Relaxed structures: amorphous C81Si19 at 2.675 g/cm³

A learned potential made each cell by melting and quenching, and DFT then relaxed it at 0 K.

A cell of the glass, at a fixed density (C81Si19), relaxed in r2SCAN+rVV10:
100
Lattice="9.7791 0 0 0 9.7791 0 0 0 9.7791" pbc="T T T"
C 1.295 0.688 0.117
C 5.801 2.943 0.083
C 7.77 7.264 0.116
C 8.909 3.359 0.297
Si 3.89 2.994 0.402
C 8.413 5.882 0.42
C 0.166 6.03 0.576
C 2.663 7.586 0.731
Si 9.062 8.572 0.763
C 3.886 8.333 0.86
C 5.692 0.757 1.048
C 3.402 4.664 1.085
C 6.378 2.057 1.194
Si 0.448 4.276 1.164
Si 8.273 1.953 1.413
C 1.657 0.625 1.519
C 7.463 6.456 1.452
Si 6.044 5.28 1.603
C 0.389 7.197 1.617
C 4.227 5.543 1.742
C 1.866 7.241 1.869
C 8.927 0.193 2.026
C 3.501 2.286 2.04
C 4.543 8.658 2.107
C 5.321 0.038 2.174
C 2.759 1.113 2.305
C 0.621 0.216 2.372
Si 2.749 3.828 2.628
C 0.952 3.98 2.79
C 7.947 6.989 2.779
C 9.431 7.031 2.881
C 2.407 6.751 3.004
C 3.777 6.138 3.084
C 8.299 2.064 3.339
C 6.353 4.437 3.258
C 8.364 0.496 3.44
Si 6.442 2.507 3.394
C 5.535 0.706 3.505
C 3.043 0.553 3.596
Si 4.908 7.564 3.591
C 6.822 7.609 3.656
C 0.835 9.663 3.705
C 0.498 3.559 4.062
C 3.503 4.921 4.065
C 0.2 6.599 4.063
C 4.29 0.98 4.193
C 1.655 6.431 4.247
C 7.624 6.455 4.199
Si 6.927 9.425 4.205
C 2.118 9.524 4.248
C 9.367 2.5 4.254
C 7.213 5.057 4.276
C 9.435 0.172 4.543
C 2.214 5.123 4.681
Si 5.173 4.505 4.832
C 1.399 3.959 5.111
C 8.894 6.506 5.135
C 9.734 1.554 5.217
C 5.947 2.849 5.343
Si 2.537 8.082 5.301
C 4.402 7.868 5.404
C 7.751 4.481 5.465
C 8.912 8.95 5.506
C 9.42 7.664 5.9
C 7.599 9.088 5.855
Si 4.61 1.71 5.959
C 8.738 5.327 6.049
C 7.158 3.317 6.053
C 1.57 3.13 6.205
C 0.789 1.92 6.341
Si 5.101 6.362 6.374
Si 4.793 9.209 6.742
C 0.599 7.371 6.888
C 1.824 8.022 6.95
C 7.773 2.755 7.155
Si 3.131 3.076 7.168
C 9.321 5.242 7.307
C 0.792 1.287 7.639
Si 6.984 8.831 7.559
C 7.337 1.526 7.711
C 0.353 6.305 7.813
Si 4.023 5.054 7.851
C 8.114 0.447 8.064
C 6.174 6.362 8.059
C 2.591 7.99 8.12
C 9.556 0.438 8.156
Si 8.785 3.776 8.235
C 3.764 8.742 8.205
Si 5.622 1.701 8.359
C 5.669 5.133 8.632
C 6.998 7.318 8.617
C 1.757 1.496 8.786
C 2.844 2.338 8.794
C 0.886 6.495 9.1
C 2.036 7.362 9.271
C 0.207 9.717 9.425
C 4.333 9.028 9.47
C 5.252 0.323 9.566
C 7.889 4.547 9.639
C 6.356 4.36 9.737

A cell of the glass, at a fixed density (C81Si19), relaxed in r2SCAN+rVV10:
100
Lattice="9.7791 0 0 0 9.7791 0 0 0 9.7791" pbc="T T T"
C 9.659 0.751 0.129
C 0.301 7.665 0.215
C 1.677 7.919 0.239
C 3.759 9.355 0.237
C 1.285 1.214 0.341
C 7.148 5.979 0.344
C 5.675 3.031 0.492
C 9.754 6.294 0.5
C 6.619 1.901 0.572
Si 2.984 4.967 0.55
Si 9.003 9.019 0.832
C 1.726 3.54 0.868
C 2.331 7.234 1.264
C 7.159 8.695 1.257
C 0.651 5.557 1.407
C 0.486 4.143 1.473
C 6.568 6.336 1.643
C 4.033 8.895 1.615
C 5.268 3.556 1.655
C 1.677 1.381 1.786
C 1.929 6.012 1.82
C 2.305 2.666 1.92
C 4.477 4.802 1.851
Si 6.476 0.602 1.997
C 3.326 7.795 2.035
C 9.176 3.635 2.066
C 5.378 5.998 2.186
C 7.289 7.553 2.186
C 4.815 9.617 2.584
C 1.523 0.474 2.792
C 8.147 3.667 2.776
C 5.777 2.971 2.911
C 3.05 3.13 2.949
Si 0.013 9.251 3.049
C 3.568 4.546 3.088
C 2.576 5.726 3.173
C 8.25 7.297 3.227
C 3.457 7.011 3.314
C 9.681 7.45 3.345
C 4.927 6.686 3.413
C 7.021 3.513 3.485
Si 3.167 0.353 3.603
C 3.634 2.167 3.924
C 5.057 2.289 3.856
Si 7.652 0.333 3.967
Si 5.746 8.369 4.104
C 1.498 5.507 4.189
C 0.322 6.3 4.156
C 7.812 6.567 4.411
Si 5.151 5.169 4.618
C 8.956 5.801 4.808
Si 2.927 8.091 4.775
C 6.673 3.876 4.943
C 1.495 4.325 4.938
C 6.665 6.997 5.03
Si 6.365 1.951 5.066
Si 2.764 3.021 5.353
C 0.327 3.88 5.58
C 8.949 4.663 5.557
C 4.54 8.555 5.68
C 1.488 1.792 5.845
C 0.291 2.492 5.982
C 5.738 6.395 6.04
C 7.674 4.191 6.114
C 1.629 0.471 6.244
C 8.933 1.945 6.578
C 4.765 7.377 6.559
C 0.401 9.572 6.561
C 8.946 0.518 6.72
Si 3.365 9.609 6.724
Si 1.719 7.244 6.775
C 0.153 8.169 6.891
Si 5.866 1.429 7.19
C 8.084 3.102 7.189
Si 6.792 5.511 7.2
C 7.992 9.318 7.248
Si 3.612 3.68 7.435
C 8.634 8.005 7.374
C 6.718 9.648 7.639
C 3.968 7.206 7.675
C 2.912 8.271 7.852
C 4.313 0.888 8.028
C 7.939 6.8 7.984
C 6.977 2.622 8.071
Si 2.95 5.717 8.062
C 9.094 3.866 8.212
C 2.526 2.626 8.509
C 3.112 1.427 8.618
Si 5.696 3.897 8.564
C 6.06 9.169 8.798
C 9.72 2.868 8.944
C 4.809 9.697 9.036
Si 8.672 5.441 9.076
C 7.16 7.058 9.248
C 2.553 8.799 9.228
C 8.926 1.715 9.304
C 7.489 1.943 9.286
C 2.465 0.478 9.495
C 1.353 2.661 9.469
C 6.771 8.326 9.703

A cell of the glass, at a fixed density (C81Si19), relaxed in r2SCAN+rVV10:
100
Lattice="9.7791 0 0 0 9.7791 0 0 0 9.7791" pbc="T T T"
Si 3.488 4.303 0.008
C 7.874 6.246 0.029
C 9.777 8.02 0.199
C 6.915 7.22 0.299
C 1.787 0.432 0.405
C 9.177 3.351 0.426
C 7.33 8.522 0.449
Si 5.561 4.99 0.515
C 4.436 7.864 0.569
C 8.654 8.841 0.577
Si 3.43 1.431 0.699
C 9.538 1.929 0.725
C 5.6 6.841 0.787
C 6.012 0.808 0.945
C 0.328 4.242 0.932
C 0.31 5.67 0.906
C 6.567 2.137 1.108
C 6.894 9.637 1.265
C 3.282 3.251 1.633
C 1.124 6.315 1.818
C 4.044 8.426 1.835
C 8.322 9.751 1.764
Si 0.878 8.096 1.903
C 1.93 9.716 1.89
C 9.107 1.256 1.991
C 3.503 0.032 2.1
Si 1.577 3.734 2.19
C 7.168 2.702 2.38
C 5.45 4.559 2.423
Si 5.723 6.467 2.676
C 8.421 2.26 2.826
C 4.111 3.869 2.845
C 6.703 3.934 2.879
C 1.622 5.517 2.917
Si 0.849 0.914 3.024
C 4.397 7.761 3.027
Si 8.874 8.649 3.296
C 4.101 0.31 3.448
C 7.62 4.749 3.549
C 7.396 6.196 3.519
C 1.018 2.633 3.584
C 9.301 3.035 3.642
Si 3.283 5.503 3.65
C 8.477 6.968 3.818
C 8.894 4.32 3.939
C 4.412 8.831 4.008
C 4.566 1.46 4.127
C 4.198 2.95 4.133
Si 0.222 5.772 4.267
C 0.05 9.758 4.344
Si 2.353 2.766 4.919
C 5.359 1.2 5.28
C 5.06 3.532 5.273
C 4.633 8.704 5.379
C 0.422 9.653 5.612
C 5.124 4.876 5.748
C 3.542 7.832 5.85
Si 1.646 4.782 5.915
C 5.688 2.443 5.97
C 5.3 9.756 5.981
Si 3.627 5.927 6.101
C 2.353 8.426 6.152
C 1.765 0.11 6.342
C 2.496 1.513 6.318
C 6.26 5.496 6.284
C 7.579 5.001 6.484
Si 0.898 7.329 6.471
C 7.849 3.68 6.736
C 8.454 6.13 6.804
C 6.286 6.841 6.796
C 9.627 8.899 6.781
C 6.857 2.589 6.938
C 7.651 7.307 6.885
C 8.157 8.676 7.02
C 9.125 3.234 7.134
Si 4.069 2.043 7.319
C 0.55 4.081 7.342
C 7.34 9.753 7.254
C 7.728 1.373 7.445
C 5.831 9.699 7.396
C 9.076 1.922 7.588
C 5.243 7.259 7.639
Si 1.716 2.655 7.714
C 0.909 9.7 7.657
C 4.093 6.481 7.835
Si 0.1 5.826 7.95
C 0.501 1.306 8.217
C 5.268 8.577 8.176
C 5.422 1.129 8.276
C 6.581 2.067 8.364
C 3.235 3.047 8.535
Si 1.543 8.681 9.088
Si 3.072 6.79 9.321
C 4.757 8.933 9.366
C 4.966 0.618 9.653
C 0.608 1.241 9.706
C 6.923 2.658 9.667
C 7.907 3.728 9.74
C 7.324 4.969 9.744
C 9.362 6.517 9.681

A cell of the glass, at a fixed density (C81Si19), relaxed in r2SCAN+rVV10:
100
Lattice="9.7791 0 0 0 9.7791 0 0 0 9.7791" pbc="T T T"
C 2.302 2.664 0.023
C 3.081 1.362 0.099
C 9.193 3.97 0.187
C 7.792 4.044 0.371
C 0.062 6.888 0.443
C 3.639 5.828 0.674
C 6.649 8.773 0.842
C 7.562 7.762 0.856
C 9.221 0.932 0.976
C 2.486 6.522 1.006
C 0.862 0.392 1.13
C 5.669 4.68 1.131
C 1.565 3.189 1.155
C 0.294 3.822 1.293
C 4.677 5.563 1.605
C 5.737 1 1.693
C 7.007 4.268 1.658
Si 3.99 1.409 1.767
C 9.746 6.927 1.813
C 6.132 9.307 2.132
C 8.517 1.179 2.15
C 2.348 6.877 2.294
C 1.199 0.146 2.436
Si 6.969 2.189 2.454
C 2.046 3.008 2.479
Si 8.042 7.195 2.553
C 3.452 2.908 2.665
C 9.755 3.963 2.745
C 1.031 7.109 2.718
C 7.493 5.183 2.799
C 4.64 6.274 2.85
C 3.495 7.022 3.126
Si 2.842 0.069 3.221
C 6.153 8.588 3.312
C 1.073 3.336 3.422
Si 9.418 0.259 3.497
C 8.705 4.632 3.457
C 3.815 3.261 3.948
Si 5.979 5.507 3.887
C 0.747 7.653 3.936
C 9.119 8.184 3.996
C 3.282 8.158 4.078
C 5.017 3.943 4.493
Si 5.984 2.285 4.772
C 1.335 3.046 4.844
Si 4.928 8.866 4.773
C 3.046 1.082 4.854
C 8.75 4.678 4.881
C 1.913 7.891 4.879
C 2.853 2.622 4.977
C 4.586 0.892 5.238
Si 0.245 1.557 5.429
C 6.861 6.304 5.374
Si 8.018 7.801 5.364
C 7.691 5.127 5.71
C 2.126 0.477 5.913
Si 0.461 4.375 5.922
C 1.644 8.937 5.921
Si 4.065 4.604 5.987
Si 2.228 6.207 6.008
C 3.348 2.975 6.379
C 4.976 8.187 6.536
C 6.549 2.352 6.635
Si 7.584 9.585 6.621
Si 5.801 6.572 6.886
Si 4.761 1.704 6.971
C 9.101 2.013 7.146
C 1.951 1.2 7.187
Si 7.143 4.075 7.199
C 8.815 8.082 7.157
C 7.637 1.53 7.312
C 5.254 4.934 7.281
C 6.183 8.655 7.313
C 2.43 2.461 7.361
C 9.212 3.579 7.358
C 3.82 8.236 7.433
C 2.748 7.344 7.482
Si 0.714 8.647 7.497
C 6.684 7.618 8.081
C 1.127 0.631 8.304
C 8.113 7.574 8.335
C 9.684 1.343 8.358
C 3.701 9.211 8.511
C 2.101 3.142 8.56
C 1.353 4.374 8.55
C 4.678 4.829 8.61
C 4.305 0.801 8.748
C 9.735 4.01 8.662
C 1.9 7.759 8.667
C 7.479 1.336 8.81
C 2.03 5.445 8.911
C 6.932 4.034 9.065
C 3.499 5.342 9.157
C 2.598 8.898 9.254
C 8.763 1.24 9.4
C 5.652 4.426 9.536
C 1.472 6.649 9.641
C 8.553 7.319 9.626
C 1.878 0.343 9.71
Si 6.028 0.535 9.665
